Relaxed structures from a DFT study of CF2O adsorbed on Ru(0001)

They can include metastable forms and reference structures, such as a clean host or a free molecule. Learned potentials proposed many of the starting structures, and made any amorphous part.

A slab (CF2ORu64), relaxed in rev-vdW-DF2 with the first 32 atoms held:
68
Lattice="10.8425 0 0 -5.4212 9.3898 0 0 0 25" pbc="T T F"
Ru 0 1.565 6
Ru 2.711 1.565 6
Ru 5.421 1.565 6
Ru 8.132 1.565 6
Ru -1.355 3.912 6
Ru 1.355 3.912 6
Ru 4.066 3.912 6
Ru 6.777 3.912 6
Ru -2.711 6.26 6
Ru 0 6.26 6
Ru 2.711 6.26 6
Ru 5.421 6.26 6
Ru -4.066 8.607 6
Ru -1.355 8.607 6
Ru 1.355 8.607 6
Ru 4.066 8.607 6
Ru 1.355 0.783 8.138
Ru 4.066 0.783 8.138
Ru 6.777 0.783 8.138
Ru 9.487 0.783 8.138
Ru 0 3.13 8.138
Ru 2.711 3.13 8.138
Ru 5.421 3.13 8.138
Ru 8.132 3.13 8.138
Ru -1.355 5.477 8.138
Ru 1.355 5.477 8.138
Ru 4.066 5.477 8.138
Ru 6.777 5.477 8.138
Ru -2.711 7.825 8.138
Ru 0 7.825 8.138
Ru 2.711 7.825 8.138
Ru 5.421 7.825 8.138
Ru 1.38 8.615 10.233
Ru 0.012 1.564 10.277
Ru 2.719 1.559 10.277
Ru 5.428 1.556 10.271
Ru 8.138 1.568 10.271
Ru -1.349 3.903 10.277
Ru 1.36 3.91 10.277
Ru 4.069 3.907 10.267
Ru 6.786 3.907 10.27
Ru -2.706 6.255 10.26
Ru 0.01 6.257 10.261
Ru 2.713 6.259 10.27
Ru 5.429 6.258 10.271
Ru -4.066 8.607 10.275
Ru -1.347 8.606 10.263
Ru 4.079 8.599 10.274
Ru 1.351 0.789 12.331
Ru 4.067 0.807 12.336
Ru 6.788 0.788 12.326
Ru 9.488 0.779 12.331
Ru 0.006 3.118 12.331
Ru 2.714 3.13 12.338
Ru 5.414 3.123 12.33
Ru 8.125 3.111 12.333
Ru 6.739 5.447 12.323
Ru 1.378 5.461 12.335
Ru 4.058 5.473 12.33
Ru 0.01 7.826 12.343
Ru 2.723 7.827 12.326
Ru 5.404 7.823 12.333
Ru -1.386 5.508 12.362
Ru -2.699 7.777 12.362
O -1.847 6.761 14.096
C -0.667 7.441 14.293
F 0.177 6.665 15.07
F -0.916 8.565 15.064

A slab (CF2ORu64), relaxed in rev-vdW-DF2 with the first 32 atoms held:
68
Lattice="10.8425 0 0 -5.4212 9.3898 0 0 0 25" pbc="T T F"
Ru 0 1.565 6
Ru 2.711 1.565 6
Ru 5.421 1.565 6
Ru 8.132 1.565 6
Ru -1.355 3.912 6
Ru 1.355 3.912 6
Ru 4.066 3.912 6
Ru 6.777 3.912 6
Ru -2.711 6.26 6
Ru 0 6.26 6
Ru 2.711 6.26 6
Ru 5.421 6.26 6
Ru -4.066 8.607 6
Ru -1.355 8.607 6
Ru 1.355 8.607 6
Ru 4.066 8.607 6
Ru 1.355 0.783 8.138
Ru 4.066 0.783 8.138
Ru 6.777 0.783 8.138
Ru 9.487 0.783 8.138
Ru 0 3.13 8.138
Ru 2.711 3.13 8.138
Ru 5.421 3.13 8.138
Ru 8.132 3.13 8.138
Ru -1.355 5.477 8.138
Ru 1.355 5.477 8.138
Ru 4.066 5.477 8.138
Ru 6.777 5.477 8.138
Ru -2.711 7.825 8.138
Ru 0 7.825 8.138
Ru 2.711 7.825 8.138
Ru 5.421 7.825 8.138
Ru 0.006 1.557 10.278
Ru 2.718 1.557 10.276
Ru 5.426 1.555 10.275
Ru 8.138 1.571 10.253
Ru -1.345 3.912 10.252
Ru 1.369 3.907 10.274
Ru 4.065 3.907 10.276
Ru 6.782 3.912 10.252
Ru -2.703 6.254 10.265
Ru 0.008 6.256 10.27
Ru 2.718 6.252 10.274
Ru 5.427 6.256 10.27
Ru -4.061 8.603 10.27
Ru -1.348 8.603 10.269
Ru 1.354 8.607 10.274
Ru 4.079 8.606 10.274
Ru 1.36 0.774 12.331
Ru 4.067 0.775 12.332
Ru 0.029 3.143 12.327
Ru 2.712 3.118 12.337
Ru 5.4 3.141 12.327
Ru -1.355 5.482 12.327
Ru 1.356 5.469 12.331
Ru 4.073 5.469 12.332
Ru 6.78 5.482 12.326
Ru -2.71 7.821 12.335
Ru -0.009 7.808 12.332
Ru 2.711 7.774 12.316
Ru 5.436 7.808 12.332
Ru 6.802 0.766 12.364
Ru 9.464 0.764 12.365
Ru 8.137 3.161 12.367
O 8.135 0.933 14.072
C 8.131 2.295 14.289
F 7.03 2.622 15.064
F 9.221 2.628 15.074

A slab (CF2ORu64), relaxed in rev-vdW-DF2 with the first 32 atoms held:
68
Lattice="10.8425 0 0 -5.4212 9.3898 0 0 0 25" pbc="T T F"
Ru 0 1.565 6
Ru 2.711 1.565 6
Ru 5.421 1.565 6
Ru 8.132 1.565 6
Ru -1.355 3.912 6
Ru 1.355 3.912 6
Ru 4.066 3.912 6
Ru 6.777 3.912 6
Ru -2.711 6.26 6
Ru 0 6.26 6
Ru 2.711 6.26 6
Ru 5.421 6.26 6
Ru -4.066 8.607 6
Ru -1.355 8.607 6
Ru 1.355 8.607 6
Ru 4.066 8.607 6
Ru 1.355 0.783 8.138
Ru 4.066 0.783 8.138
Ru 6.777 0.783 8.138
Ru 9.487 0.783 8.138
Ru 0 3.13 8.138
Ru 2.711 3.13 8.138
Ru 5.421 3.13 8.138
Ru 8.132 3.13 8.138
Ru -1.355 5.477 8.138
Ru 1.355 5.477 8.138
Ru 4.066 5.477 8.138
Ru 6.777 5.477 8.138
Ru -2.711 7.825 8.138
Ru 0 7.825 8.138
Ru 2.711 7.825 8.138
Ru 5.421 7.825 8.138
Ru 0.008 1.562 10.264
Ru 2.718 1.561 10.276
Ru 5.427 1.562 10.265
Ru 8.139 1.56 10.269
Ru -1.347 3.907 10.27
Ru 1.361 3.909 10.274
Ru 4.073 3.908 10.275
Ru 6.78 3.908 10.27
Ru -2.704 6.256 10.265
Ru 0.009 6.254 10.271
Ru 2.718 6.254 10.264
Ru 5.427 6.255 10.271
Ru -4.058 8.604 10.27
Ru -1.349 8.606 10.269
Ru 1.364 8.604 10.268
Ru 4.071 8.604 10.267
Ru 1.347 0.76 12.327
Ru 4.081 0.762 12.327
Ru 6.775 0.783 12.334
Ru 9.495 0.784 12.334
Ru -0.019 3.129 12.326
Ru 5.445 3.127 12.328
Ru 8.135 3.125 12.332
Ru -1.349 5.473 12.331
Ru 1.346 5.493 12.327
Ru 4.083 5.496 12.327
Ru 6.778 5.475 12.332
Ru -2.707 7.825 12.331
Ru 0.005 7.825 12.332
Ru 2.714 7.818 12.333
Ru 5.422 7.825 12.331
Ru 2.714 3.125 12.379
O 2.779 3.265 14.689
F 1.7 1.503 15.555
C 2.377 2.627 15.616
F 2.556 2.964 16.876

A slab (CF2ORu64), relaxed in rev-vdW-DF2 with the first 32 atoms held:
68
Lattice="10.8425 0 0 -5.4212 9.3898 0 0 0 25" pbc="T T F"
Ru 0 1.565 6
Ru 2.711 1.565 6
Ru 5.421 1.565 6
Ru 8.132 1.565 6
Ru -1.355 3.912 6
Ru 1.355 3.912 6
Ru 4.066 3.912 6
Ru 6.777 3.912 6
Ru -2.711 6.26 6
Ru 0 6.26 6
Ru 2.711 6.26 6
Ru 5.421 6.26 6
Ru -4.066 8.607 6
Ru -1.355 8.607 6
Ru 1.355 8.607 6
Ru 4.066 8.607 6
Ru 1.355 0.783 8.138
Ru 4.066 0.783 8.138
Ru 6.777 0.783 8.138
Ru 9.487 0.783 8.138
Ru 0 3.13 8.138
Ru 2.711 3.13 8.138
Ru 5.421 3.13 8.138
Ru 8.132 3.13 8.138
Ru -1.355 5.477 8.138
Ru 1.355 5.477 8.138
Ru 4.066 5.477 8.138
Ru 6.777 5.477 8.138
Ru -2.711 7.825 8.138
Ru 0 7.825 8.138
Ru 2.711 7.825 8.138
Ru 5.421 7.825 8.138
Ru 0.011 6.262 10.245
Ru 1.374 8.606 10.242
Ru 0.009 1.561 10.291
Ru 2.714 1.56 10.272
Ru 5.428 1.555 10.27
Ru 8.138 1.563 10.271
Ru -1.356 3.9 10.264
Ru 1.366 3.908 10.263
Ru 4.068 3.912 10.268
Ru 6.785 3.913 10.27
Ru -2.712 6.26 10.286
Ru 2.712 6.261 10.287
Ru 5.428 6.252 10.271
Ru -4.067 8.601 10.276
Ru -1.343 8.598 10.266
Ru 4.075 8.604 10.277
Ru 1.35 0.783 12.329
Ru 4.071 0.818 12.323
Ru 6.784 0.791 12.326
Ru 9.486 0.767 12.332
Ru 0.009 3.136 12.335
Ru 2.736 3.117 12.325
Ru 5.421 3.132 12.331
Ru 8.101 3.107 12.326
Ru -1.342 5.433 12.314
Ru 1.348 5.463 12.336
Ru 4.076 5.476 12.334
Ru 6.754 5.454 12.332
Ru 2.72 7.831 12.33
Ru 5.399 7.82 12.332
Ru -2.712 7.832 12.364
Ru -0.015 7.855 12.397
F -0.027 4.691 13.982
C -0.821 7.855 14.244
O -2.057 7.833 14.442
F -0.076 7.865 15.367

A slab (CF2ORu64), relaxed in rev-vdW-DF2 with the first 32 atoms held:
68
Lattice="10.8425 0 0 -5.4212 9.3898 0 0 0 25" pbc="T T F"
Ru 0 1.565 6
Ru 2.711 1.565 6
Ru 5.421 1.565 6
Ru 8.132 1.565 6
Ru -1.355 3.912 6
Ru 1.355 3.912 6
Ru 4.066 3.912 6
Ru 6.777 3.912 6
Ru -2.711 6.26 6
Ru 0 6.26 6
Ru 2.711 6.26 6
Ru 5.421 6.26 6
Ru -4.066 8.607 6
Ru -1.355 8.607 6
Ru 1.355 8.607 6
Ru 4.066 8.607 6
Ru 1.355 0.783 8.138
Ru 4.066 0.783 8.138
Ru 6.777 0.783 8.138
Ru 9.487 0.783 8.138
Ru 0 3.13 8.138
Ru 2.711 3.13 8.138
Ru 5.421 3.13 8.138
Ru 8.132 3.13 8.138
Ru -1.355 5.477 8.138
Ru 1.355 5.477 8.138
Ru 4.066 5.477 8.138
Ru 6.777 5.477 8.138
Ru -2.711 7.825 8.138
Ru 0 7.825 8.138
Ru 2.711 7.825 8.138
Ru 5.421 7.825 8.138
Ru 0.006 1.562 10.277
Ru 2.718 1.563 10.276
Ru 5.431 1.563 10.265
Ru 8.137 1.563 10.264
Ru -1.345 3.913 10.268
Ru 1.362 3.911 10.264
Ru 4.07 3.913 10.268
Ru 6.784 3.907 10.267
Ru -2.704 6.255 10.273
Ru 0.017 6.251 10.274
Ru 2.708 6.251 10.276
Ru 5.429 6.257 10.271
Ru -4.059 8.61 10.267
Ru -1.344 8.605 10.277
Ru 1.362 8.602 10.261
Ru 4.07 8.605 10.277
Ru 1.359 0.765 12.329
Ru 4.072 0.788 12.326
Ru 6.779 0.784 12.33
Ru 9.488 0.785 12.325
Ru -0.023 3.099 12.336
Ru 2.739 3.102 12.33
Ru 5.433 3.13 12.326
Ru 8.123 3.13 12.327
Ru -1.393 5.492 12.323
Ru 4.111 5.492 12.322
Ru 6.779 5.469 12.329
Ru -2.705 7.829 12.328
Ru -0.015 7.84 12.324
Ru 2.735 7.842 12.326
Ru 5.424 7.829 12.329
Ru 1.364 5.514 12.485
C 1.369 4.566 14.349
O 1.319 5.8 14.616
F 0.268 3.765 14.749
F 2.465 3.833 14.823
